Relaxed structures: Ca2ReRh3

In Ca2ReRh3, every Re atom was replaced by Ti, Co or Cu. Each began in the structure of Ca2ReRh3, and the atoms and the lattice relaxed within its symmetry.

Ca2CoRh3 (R-3m), spin-polarized, relaxed in PBEsol (GPAW):
{"group": "R-3m", "cell": {"a": 5.337, "c": 12.212}, "sites": [["Ca", "6c", 0, 0, 0.3745], ["Co", "3a", 0, 0, 0], ["Rh", "9d", 0, 0.5, 0.5]]}

Ca2CuRh3 (R-3m), relaxed in PBEsol (GPAW):
{"group": "R-3m", "cell": {"a": 5.306, "c": 12.587}, "sites": [["Ca", "6c", 0, 0, 0.3755], ["Cu", "3a", 0, 0, 0], ["Rh", "9d", 0, 0.5, 0.5]]}
